Relaxed structures: amorphous Al0.5P0.5O1.45N0.36 on GaN

The learned potential PET-MAD made the insulator by melting and quenching. DFT then relaxed each cell, the stacks only partly.

A periodic stack with two interfaces, and hydrogen caps where the channel is cut (Al22Ga120H18N138O70P22), relaxed in r2SCAN:
390
Lattice="9.5674 5.5237 0 -9.5674 5.5237 0 0 0 48.135" pbc="T T T"
Ga 4.713 8.303 0.007
Ga -6.356 5.509 0.135
Ga 6.34 5.507 0.086
Ga 1.573 8.2 0.095
Ga -1.583 8.278 0.096
Ga 0.023 11.023 0.159
N -1.634 4.55 0.524
N 1.58 4.593 0.534
N -0.005 1.849 0.608
N 3.153 1.851 0.602
N -3.222 7.368 0.608
N 6.323 7.366 0.604
N -4.752 4.616 0.66
N 4.745 4.613 0.722
N 7.964 4.61 0.659
N -0.011 7.324 0.749
N 3.188 7.334 0.723
N 1.633 10.064 0.693
Ga -1.614 4.599 2.529
Ga -3.2 1.849 2.581
Ga 0.002 1.859 2.582
Ga 3.183 1.852 2.576
Ga -4.767 4.606 2.589
Ga 1.594 4.603 2.55
Ga 4.772 4.602 2.627
Ga 7.966 4.599 2.623
Ga -3.203 7.356 2.562
Ga 0.002 7.356 2.647
Ga 3.195 7.358 2.628
Ga 1.609 10.111 2.636
N 0 0 3.237
N -4.784 2.762 3.237
N -1.595 2.762 3.237
N 1.595 2.762 3.237
N 4.784 2.762 3.237
N -6.378 5.524 3.237
N -3.189 5.524 3.237
N 0 5.524 3.237
N 3.189 5.524 3.237
N 6.378 5.524 3.237
N -1.595 8.286 3.237
N 1.595 8.286 3.237
Ga 0 0 5.194
Ga -4.784 2.762 5.194
Ga -1.595 2.762 5.194
Ga 1.595 2.762 5.194
Ga 4.784 2.762 5.194
Ga -6.378 5.524 5.194
Ga -3.189 5.524 5.194
Ga 0 5.524 5.194
Ga 3.189 5.524 5.194
Ga 6.378 5.524 5.194
Ga -1.595 8.286 5.194
Ga 1.595 8.286 5.194
N -3.189 1.841 5.835
N 0 1.841 5.835
N 3.189 1.841 5.835
N -7.973 4.603 5.835
N -4.784 4.603 5.835
N -1.595 4.603 5.835
N 1.595 4.603 5.835
N 4.784 4.603 5.835
N 7.973 4.603 5.835
N -3.189 7.365 5.835
N 0 7.365 5.835
N 3.189 7.365 5.835
Ga -3.189 1.841 7.792
Ga 0 1.841 7.792
Ga 3.189 1.841 7.792
Ga -7.973 4.603 7.792
Ga -4.784 4.603 7.792
Ga -1.595 4.603 7.792
Ga 1.595 4.603 7.792
Ga 4.784 4.603 7.792
Ga 7.973 4.603 7.792
Ga -3.189 7.365 7.792
Ga 0 7.365 7.792
Ga 3.189 7.365 7.792
N 0 0 8.432
N -4.784 2.762 8.432
N -1.595 2.762 8.432
N 1.595 2.762 8.432
N 4.784 2.762 8.432
N -6.378 5.524 8.432
N -3.189 5.524 8.432
N 0 5.524 8.432
N 3.189 5.524 8.432
N 6.378 5.524 8.432
N -1.595 8.286 8.432
N 1.595 8.286 8.432
Ga 0 0 10.389
Ga -4.784 2.762 10.389
Ga -1.595 2.762 10.389
Ga 1.595 2.762 10.389
Ga 4.784 2.762 10.389
Ga -6.378 5.524 10.389
Ga -3.189 5.524 10.389
Ga 0 5.524 10.389
Ga 3.189 5.524 10.389
Ga 6.378 5.524 10.389
Ga -1.595 8.286 10.389
Ga 1.595 8.286 10.389
N -3.189 1.841 11.029
N 0 1.841 11.029
N 3.189 1.841 11.029
N -7.973 4.603 11.029
N -4.784 4.603 11.029
N -1.595 4.603 11.029
N 1.595 4.603 11.029
N 4.784 4.603 11.029
N 7.973 4.603 11.029
N -3.189 7.365 11.029
N 0 7.365 11.029
N 3.189 7.365 11.029
H -3.189 1.841 12.049
H 0 1.841 12.049
H 3.189 1.841 12.049
H -7.973 4.603 12.049
H -1.595 4.603 12.049
H 4.784 4.603 12.049
H -3.189 7.365 12.049
H 0 7.365 12.049
H 3.189 7.365 12.049
H -3.189 1.841 16.009
H 0 1.841 16.009
H 3.189 1.841 16.009
H -7.973 4.603 16.009
H -1.595 4.603 16.009
H 4.784 4.603 16.009
H -3.189 7.365 16.009
H 0 7.365 16.009
H 3.189 7.365 16.009
N -3.189 1.841 17.029
N 0 1.841 17.029
N 3.189 1.841 17.029
N -7.973 4.603 17.029
N -4.784 4.603 17.029
N -1.595 4.603 17.029
N 1.595 4.603 17.029
N 4.784 4.603 17.029
N 7.973 4.603 17.029
N -3.189 7.365 17.029
N 0 7.365 17.029
N 3.189 7.365 17.029
Ga 0 0 17.669
Ga -4.784 2.762 17.669
Ga -1.595 2.762 17.669
Ga 1.595 2.762 17.669
Ga 4.784 2.762 17.669
Ga -6.378 5.524 17.669
Ga -3.189 5.524 17.669
Ga 0 5.524 17.669
Ga 3.189 5.524 17.669
Ga 6.378 5.524 17.669
Ga -1.595 8.286 17.669
Ga 1.595 8.286 17.669
N 0 0 19.626
N -4.784 2.762 19.626
N -1.595 2.762 19.626
N 1.595 2.762 19.626
N 4.784 2.762 19.626
N -6.378 5.524 19.626
N -3.189 5.524 19.626
N 0 5.524 19.626
N 3.189 5.524 19.626
N 6.378 5.524 19.626
N -1.595 8.286 19.626
N 1.595 8.286 19.626
Ga -3.189 1.841 20.266
Ga 0 1.841 20.266
Ga 3.189 1.841 20.266
Ga -7.973 4.603 20.266
Ga -4.784 4.603 20.266
Ga -1.595 4.603 20.266
Ga 1.595 4.603 20.266
Ga 4.784 4.603 20.266
Ga 7.973 4.603 20.266
Ga -3.189 7.365 20.266
Ga 0 7.365 20.266
Ga 3.189 7.365 20.266
N -3.189 1.841 22.223
N 0 1.841 22.223
N 3.189 1.841 22.223
N -7.973 4.603 22.223
N -4.784 4.603 22.223
N -1.595 4.603 22.223
N 1.595 4.603 22.223
N 4.784 4.603 22.223
N 7.973 4.603 22.223
N -3.189 7.365 22.223
N 0 7.365 22.223
N 3.189 7.365 22.223
Ga 0 0 22.863
Ga -4.784 2.762 22.863
Ga -1.595 2.762 22.863
Ga 1.595 2.762 22.863
Ga 4.784 2.762 22.863
Ga -6.378 5.524 22.863
Ga -3.189 5.524 22.863
Ga 0 5.524 22.863
Ga 3.189 5.524 22.863
Ga 6.378 5.524 22.863
Ga -1.595 8.286 22.863
Ga 1.595 8.286 22.863
N 0 0 24.82
N -4.784 2.762 24.82
N -1.595 2.762 24.82
N 1.595 2.762 24.82
N 4.784 2.762 24.82
N -6.378 5.524 24.82
N -3.189 5.524 24.82
N 0 5.524 24.82
N 3.189 5.524 24.82
N 6.378 5.524 24.82
N -1.595 8.286 24.82
N 1.595 8.286 24.82
Ga -0.017 1.842 25.448
Ga 1.595 4.603 25.437
Ga 4.792 4.61 25.395
Ga -3.193 1.855 25.482
Ga -7.97 4.603 25.465
Ga -4.772 4.602 25.504
Ga -1.593 4.602 25.524
Ga -3.182 7.35 25.454
Ga -6.384 7.355 25.467
Ga 0.006 7.377 25.451
Ga 3.197 7.392 25.499
Ga -1.588 10.127 25.496
N 4.815 4.635 27.309
N -3.19 1.86 27.421
N -0.05 1.867 27.352
N -7.949 4.6 27.372
N -4.733 4.616 27.431
N 1.637 4.613 27.38
N -3.189 7.346 27.391
N 0.004 7.418 27.377
N 3.186 1.843 27.458
N -1.547 4.625 27.537
N 3.213 7.406 27.494
N -1.591 10.12 27.5
Ga 4.804 2.784 27.906
Ga 3.241 5.548 27.881
Ga 1.541 2.731 27.969
Ga 0.071 5.606 28.036
Ga 6.383 5.561 27.987
Ga -1.618 8.251 28.024
Ga 0.053 0.037 28.114
Ga -1.613 2.745 28.125
Ga -6.359 5.489 28.055
Ga 1.591 8.318 28.094
Ga -3.179 5.532 28.193
Ga -4.734 2.805 28.272
O 5.116 3.228 29.683
O 0.8 6.048 29.722
N 0.466 0.359 29.848
O 1.172 3.118 29.761
O -6.282 5.148 29.87
O 3.447 5.071 29.862
O 5.916 5.643 29.897
O -1.535 7.678 29.867
O 1.339 8.609 29.935
O -1.631 2.34 29.998
N -4.467 2.939 30.094
N -3.285 5.673 30.095
Al 1.733 4.687 30.305
P 4.894 4.554 30.394
Al 0.023 1.9 30.601
Al -7.935 4.771 30.589
Al -4.77 4.629 30.738
Al -3.163 2.052 30.948
P -2.439 6.745 30.932
Al 0.092 7.696 30.855
N -1.031 6.238 31.695
O -3.255 7.602 31.815
O -0.228 9.194 31.827
O 4.907 4.449 31.865
N 1.323 4.604 32.023
O -7.586 5.168 32.233
O 7.825 5.698 32.301
N 0.098 2.227 32.398
O -5.167 4.8 32.448
P 0.156 5.667 32.547
O -3.173 2.434 32.661
O 0.994 6.962 32.775
P -1.045 9.943 32.907
P 0.863 3.411 33.059
Al 5.764 3.47 33.241
P -6.489 4.823 33.247
O -2.031 8.977 33.511
Al -0.903 1.234 33.63
O -0.211 4.582 33.654
O 2.789 8.943 33.794
O -4.922 7.93 33.872
O 3.334 6.039 34.042
O -0.196 10.653 33.985
O 1.845 2.992 34.108
Al 2.215 7.359 34.111
P -3.198 2.664 34.25
O 5.603 4.947 34.283
O -6.535 5.833 34.377
O -3.288 4.191 34.586
Al 3.272 2.034 34.716
N -1.662 2.403 34.814
P 4.644 5.935 34.91
N 5.232 7.402 34.995
O 1.157 7.083 35.467
Al -1.851 4.151 35.661
O -0.738 5.529 35.793
O 1.53 4.659 36.135
O 4.192 5.394 36.303
P 0.654 5.89 36.298
O 3.411 2.568 36.448
Al 3.023 4.265 36.975
O -2.464 4.562 37.313
O -7.15 5.629 37.288
O -2.093 7.141 37.533
Al -5.92 6.715 37.617
O -0.014 9.442 37.67
N 0.594 6.417 37.837
P -2.788 5.873 38.009
O -4.284 6.089 38.015
Al -0.543 7.916 38.055
Al -8.501 5.124 38.2
O 2.373 4.734 38.6
N 0.156 1.097 38.908
O 3.446 2.179 39.047
P 1.543 5.938 39.121
O -2.264 5.639 39.551
O -7.589 4.533 39.745
O 2.302 6.993 39.8
O -0.778 7.668 39.801
N 0.334 5.377 40.35
P 0.128 1.381 40.388
P -1.031 6.285 40.381
P 3.546 2.262 40.546
O -4.592 8.215 40.949
O -0.309 2.709 41.011
O 2.508 3.264 41.014
P -7.492 5.258 41.047
N -6.23 6.307 41.243
Al 0.936 3.945 41.484
N 0.718 0.45 41.56
N -1.751 6.565 41.844
Al -3.509 7.562 42.148
O -6.979 4.308 42.231
O 0.314 8.05 42.602
P -1.143 7.692 42.858
N -2.285 8.809 42.857
Al -5.856 5.956 43.071
O 1.215 3.95 43.182
Al 1.801 8.658 43.261
O -4.377 6.768 43.366
Al 6.914 4.765 43.887
O 7.116 6.604 43.996
O 2.585 1.497 44.052
O -5.379 4.51 44.223
O 5.15 4.696 44.247
O 2.744 7.466 44.204
Al 1.075 2.673 44.283
O -1.04 6.927 44.296
O -0.879 3.157 44.407
O 1.242 9.82 44.465
O -0.001 1.016 44.558
P -1.451 1.855 44.839
O -1.243 10.04 44.935
P 0.141 10.566 45.136
Al -6.272 7.404 45.589
P -5.071 4.37 45.681
P 4.768 4.666 45.73
P 2.989 7.273 45.699
P -1.284 6.816 45.824
O 1.684 2.576 46.118
N 3.554 5.774 46.154
O -2.721 6.567 46.215
O -1.738 1.803 46.343
N 4.401 3.188 46.261
O -3.681 4.387 46.281
O -0.365 5.673 46.294
N 3.999 8.45 46.287
O 6.067 5.153 46.43
O -5.875 5.675 46.356
O 1.689 7.468 46.489
O -0.913 8.153 46.495
O -9.018 5.239 46.566
Ga -3.182 5.525 47.86
Ga 1.566 2.758 47.989
Ga -1.639 2.684 48.06
Ga 4.771 2.816 48.116
Ga -0.029 5.528 48.124
Ga 3.197 5.536 48.123

A periodic stack with two interfaces, and hydrogen caps where the channel is cut (Al22Ga120H18N138O70P22), relaxed in r2SCAN:
390
Lattice="9.5674 5.5237 0 -9.5674 5.5237 0 0 0 46.8419" pbc="T T T"
Ga -1.628 2.794 0.043
Ga 1.503 2.782 0.032
Ga -6.384 5.503 0.012
Ga -1.608 8.295 0.008
Ga 0.027 5.574 0.075
Ga 4.822 2.803 0.152
N 3.163 1.864 0.549
N -3.221 1.885 0.626
N -8.023 4.639 0.615
N 7.958 4.629 0.57
N -1.611 4.657 0.564
N 3.177 7.313 0.598
N 0.013 7.412 0.633
N -0.057 1.875 0.707
N -4.811 4.597 0.702
N 1.587 4.602 0.711
N 4.774 4.662 0.695
N -3.175 7.399 0.71
Ga 7.976 4.611 2.55
Ga -3.198 1.849 2.584
Ga -0.009 1.839 2.615
Ga 3.18 1.839 2.577
Ga -4.787 4.598 2.608
Ga -1.6 4.609 2.572
Ga 1.601 4.603 2.626
Ga 4.781 4.625 2.621
Ga -3.179 7.366 2.626
Ga 0.006 7.379 2.592
Ga 3.19 7.355 2.565
Ga 1.58 10.134 2.565
N 0 0 3.237
N -4.784 2.762 3.237
N -1.595 2.762 3.237
N 1.595 2.762 3.237
N 4.784 2.762 3.237
N -6.378 5.524 3.237
N -3.189 5.524 3.237
N 0 5.524 3.237
N 3.189 5.524 3.237
N 6.378 5.524 3.237
N -1.595 8.286 3.237
N 1.595 8.286 3.237
Ga 0 0 5.194
Ga -4.784 2.762 5.194
Ga -1.595 2.762 5.194
Ga 1.595 2.762 5.194
Ga 4.784 2.762 5.194
Ga -6.378 5.524 5.194
Ga -3.189 5.524 5.194
Ga 0 5.524 5.194
Ga 3.189 5.524 5.194
Ga 6.378 5.524 5.194
Ga -1.595 8.286 5.194
Ga 1.595 8.286 5.194
N -3.189 1.841 5.835
N 0 1.841 5.835
N 3.189 1.841 5.835
N -7.973 4.603 5.835
N -4.784 4.603 5.835
N -1.595 4.603 5.835
N 1.595 4.603 5.835
N 4.784 4.603 5.835
N 7.973 4.603 5.835
N -3.189 7.365 5.835
N 0 7.365 5.835
N 3.189 7.365 5.835
Ga -3.189 1.841 7.792
Ga 0 1.841 7.792
Ga 3.189 1.841 7.792
Ga -7.973 4.603 7.792
Ga -4.784 4.603 7.792
Ga -1.595 4.603 7.792
Ga 1.595 4.603 7.792
Ga 4.784 4.603 7.792
Ga 7.973 4.603 7.792
Ga -3.189 7.365 7.792
Ga 0 7.365 7.792
Ga 3.189 7.365 7.792
N 0 0 8.432
N -4.784 2.762 8.432
N -1.595 2.762 8.432
N 1.595 2.762 8.432
N 4.784 2.762 8.432
N -6.378 5.524 8.432
N -3.189 5.524 8.432
N 0 5.524 8.432
N 3.189 5.524 8.432
N 6.378 5.524 8.432
N -1.595 8.286 8.432
N 1.595 8.286 8.432
Ga 0 0 10.389
Ga -4.784 2.762 10.389
Ga -1.595 2.762 10.389
Ga 1.595 2.762 10.389
Ga 4.784 2.762 10.389
Ga -6.378 5.524 10.389
Ga -3.189 5.524 10.389
Ga 0 5.524 10.389
Ga 3.189 5.524 10.389
Ga 6.378 5.524 10.389
Ga -1.595 8.286 10.389
Ga 1.595 8.286 10.389
N -3.189 1.841 11.029
N 0 1.841 11.029
N 3.189 1.841 11.029
N -7.973 4.603 11.029
N -4.784 4.603 11.029
N -1.595 4.603 11.029
N 1.595 4.603 11.029
N 4.784 4.603 11.029
N 7.973 4.603 11.029
N -3.189 7.365 11.029
N 0 7.365 11.029
N 3.189 7.365 11.029
H -3.189 1.841 12.049
H 0 1.841 12.049
H 3.189 1.841 12.049
H -7.973 4.603 12.049
H -1.595 4.603 12.049
H 4.784 4.603 12.049
H -3.189 7.365 12.049
H 0 7.365 12.049
H 3.189 7.365 12.049
H -3.189 1.841 16.009
H 0 1.841 16.009
H 3.189 1.841 16.009
H -7.973 4.603 16.009
H -1.595 4.603 16.009
H 4.784 4.603 16.009
H -3.189 7.365 16.009
H 0 7.365 16.009
H 3.189 7.365 16.009
N -3.189 1.841 17.029
N 0 1.841 17.029
N 3.189 1.841 17.029
N -7.973 4.603 17.029
N -4.784 4.603 17.029
N -1.595 4.603 17.029
N 1.595 4.603 17.029
N 4.784 4.603 17.029
N 7.973 4.603 17.029
N -3.189 7.365 17.029
N 0 7.365 17.029
N 3.189 7.365 17.029
Ga 0 0 17.669
Ga -4.784 2.762 17.669
Ga -1.595 2.762 17.669
Ga 1.595 2.762 17.669
Ga 4.784 2.762 17.669
Ga -6.378 5.524 17.669
Ga -3.189 5.524 17.669
Ga 0 5.524 17.669
Ga 3.189 5.524 17.669
Ga 6.378 5.524 17.669
Ga -1.595 8.286 17.669
Ga 1.595 8.286 17.669
N 0 0 19.626
N -4.784 2.762 19.626
N -1.595 2.762 19.626
N 1.595 2.762 19.626
N 4.784 2.762 19.626
N -6.378 5.524 19.626
N -3.189 5.524 19.626
N 0 5.524 19.626
N 3.189 5.524 19.626
N 6.378 5.524 19.626
N -1.595 8.286 19.626
N 1.595 8.286 19.626
Ga -3.189 1.841 20.266
Ga 0 1.841 20.266
Ga 3.189 1.841 20.266
Ga -7.973 4.603 20.266
Ga -4.784 4.603 20.266
Ga -1.595 4.603 20.266
Ga 1.595 4.603 20.266
Ga 4.784 4.603 20.266
Ga 7.973 4.603 20.266
Ga -3.189 7.365 20.266
Ga 0 7.365 20.266
Ga 3.189 7.365 20.266
N -3.189 1.841 22.223
N 0 1.841 22.223
N 3.189 1.841 22.223
N -7.973 4.603 22.223
N -4.784 4.603 22.223
N -1.595 4.603 22.223
N 1.595 4.603 22.223
N 4.784 4.603 22.223
N 7.973 4.603 22.223
N -3.189 7.365 22.223
N 0 7.365 22.223
N 3.189 7.365 22.223
Ga 0 0 22.863
Ga -4.784 2.762 22.863
Ga -1.595 2.762 22.863
Ga 1.595 2.762 22.863
Ga 4.784 2.762 22.863
Ga -6.378 5.524 22.863
Ga -3.189 5.524 22.863
Ga 0 5.524 22.863
Ga 3.189 5.524 22.863
Ga 6.378 5.524 22.863
Ga -1.595 8.286 22.863
Ga 1.595 8.286 22.863
N 0 0 24.82
N -4.784 2.762 24.82
N -1.595 2.762 24.82
N 1.595 2.762 24.82
N 4.784 2.762 24.82
N -6.378 5.524 24.82
N -3.189 5.524 24.82
N 0 5.524 24.82
N 3.189 5.524 24.82
N 6.378 5.524 24.82
N -1.595 8.286 24.82
N 1.595 8.286 24.82
Ga -3.189 1.845 25.428
Ga 4.779 4.6 25.431
Ga -3.206 7.358 25.427
Ga 0.019 7.351 25.435
Ga -1.594 10.122 25.439
Ga 1.598 10.12 25.438
Ga 0.007 1.842 25.468
Ga 3.185 1.847 25.535
Ga -4.785 4.605 25.48
Ga -1.595 4.611 25.518
Ga 1.605 4.6 25.497
Ga 3.201 7.363 25.512
N 4.806 4.602 27.345
N 0.071 7.297 27.347
N 6.401 7.334 27.35
N -3.232 7.353 27.333
N 1.589 10.093 27.344
N -0.003 1.81 27.43
N -4.773 4.609 27.405
N 1.655 4.578 27.444
N -1.599 10.076 27.398
N 3.246 7.358 27.52
N 3.181 1.866 27.562
N -1.587 4.594 27.567
Ga 6.382 5.512 27.913
Ga -1.559 8.185 27.904
Ga -1.624 2.683 28.037
Ga 1.61 8.271 28.029
Ga 0.014 10.989 27.976
Ga -4.711 2.791 28.128
Ga 4.832 2.798 28.079
Ga -6.379 5.484 28.1
Ga 0.092 5.503 28.135
Ga 3.269 5.493 28.12
Ga -3.244 5.598 28.114
Ga 1.532 2.759 28.201
N -1.598 7.441 29.616
O -4 2.818 29.779
O -6.733 5.135 29.802
O -0.065 10.686 29.825
N 5.487 3.23 29.882
O 6.304 5.622 29.866
O 0.818 5.764 29.937
O 1.251 8.355 29.881
N 1.019 3.133 30.049
N 3.63 5.095 30.007
O -3.929 5.604 29.968
O -1.277 1.814 30.074
O -1.46 4.155 30.428
P 5.104 4.739 30.542
Al 1.444 9.996 30.476
Al 0.053 7.227 30.576
P -2.698 8.125 30.555
P -0.442 2.997 30.699
Al -3.247 4.049 30.651
Al 1.986 4.622 30.741
Al 8.046 5.559 30.778
O -1.987 9.333 31.216
P -4.308 6.059 31.655
N -3.132 7.191 31.782
O 5.369 4.942 32.041
N -5.711 6.477 32.08
O -0.344 2.903 32.212
O -3.732 4.703 32.193
O -0.284 7.328 32.216
O 1.32 10.233 32.233
O 2.364 4.297 32.471
N 8.356 5.727 32.627
Al -1.769 7.572 32.981
Al -6.765 5.543 33.179
O 2.37 7.325 33.16
P 0.131 10.644 33.296
Al 6.714 4.999 33.42
O 1.06 0.875 33.782
Al -0.017 2.319 33.815
O -2.663 8.855 33.905
P 2.358 4.152 33.971
O -0.022 9.639 34.349
O 3.492 3.127 34.439
O -6.112 4.639 34.419
O -1.993 6.527 34.352
O 1.045 3.589 34.467
P 2.259 6.988 34.579
O 2.798 5.394 34.744
O -1.316 2.185 34.913
N 6.343 5.858 34.991
O -3.675 2.908 35.085
O 0.858 6.798 35.198
Al -2.937 7.791 35.293
P -2.714 1.779 35.407
Al -5.315 3.546 35.459
Al -0.753 6.381 35.545
O -4.589 7.004 35.453
O 3.159 7.667 35.587
P 4.201 2.734 35.813
O -1.151 4.755 36.146
O 5.388 3.656 36.172
O -1.675 7.576 36.554
Al 6.131 5.279 36.848
O 3.173 2.692 36.925
O -2.554 1.518 36.985
N -4.912 4.227 37.108
P -1.12 4.626 37.645
O 7.442 4.533 37.768
O 4.68 5.804 37.796
P -5.712 5.21 37.895
O 0.086 5.526 38.008
Al -1.414 8.518 38.035
N -7.23 5.295 38.129
O -1.001 3.261 38.186
O -2.479 5.303 38.156
Al -1.471 1.53 38.469
N -4.841 6.536 38.545
O 0.221 7.925 38.564
O 0.101 0.768 38.71
Al 3.464 2.566 38.716
N 2.343 6.331 38.827
P 3.795 5.702 39.048
P -3.309 6.31 39.028
P 0.833 6.577 39.031
O -2.555 7.595 39.179
P -8.094 6.007 39.288
O 3.72 4.153 39.355
O 2.2 1.811 39.646
O -2.39 1.42 39.858
O 0.13 6.17 40.338
O 4.477 6.378 40.267
O -3.34 5.528 40.389
O -5.638 4.386 40.472
O -8.187 5.109 40.542
O 0.256 3.546 40.581
Al 5.934 7.144 40.943
P -4.363 4.653 41.258
Al 2.391 9.384 41.328
O 1.861 7.786 41.418
O -3.66 3.35 41.536
Al 0.71 6.662 41.91
P 0.338 3.452 42.023
O -4.593 5.507 42.457
O 6.275 6.681 42.651
N -0.234 2.259 42.816
N 1 4.735 42.817
O -0.557 7.405 42.829
O -6.489 3.887 42.964
O 4.819 4.398 43.053
O -3.016 7.501 43.105
O -1.794 9.607 43.12
Al 6.403 5.1 43.416
P -1.695 8.12 43.534
O 3.736 2.219 43.728
Al -4.356 6.59 43.794
Al -3.417 2.043 44.216
P 4.133 3.631 44.176
P -0.255 1.997 44.409
P -6.286 3.69 44.444
P 1.343 4.538 44.441
N -0.089 0.566 44.921
O -1.761 2.66 44.88
N -4.898 2.906 44.856
N 2.946 4.588 44.861
O -6.305 5.131 45.041
O 6.239 5.923 45.001
O -1.426 8.047 45.039
O 2.062 8.44 45.02
N 0.832 3.108 45.051
O 0.654 5.718 45.134
O -3.646 5.854 45.135
O 5.213 3.37 45.253
Ga -0.026 0.073 46.702
Ga -4.824 2.791 46.798
Ga 3.166 5.449 46.816
Ga -3.267 5.576 46.83
Ga 6.357 5.558 46.822
Ga 1.611 8.313 46.822
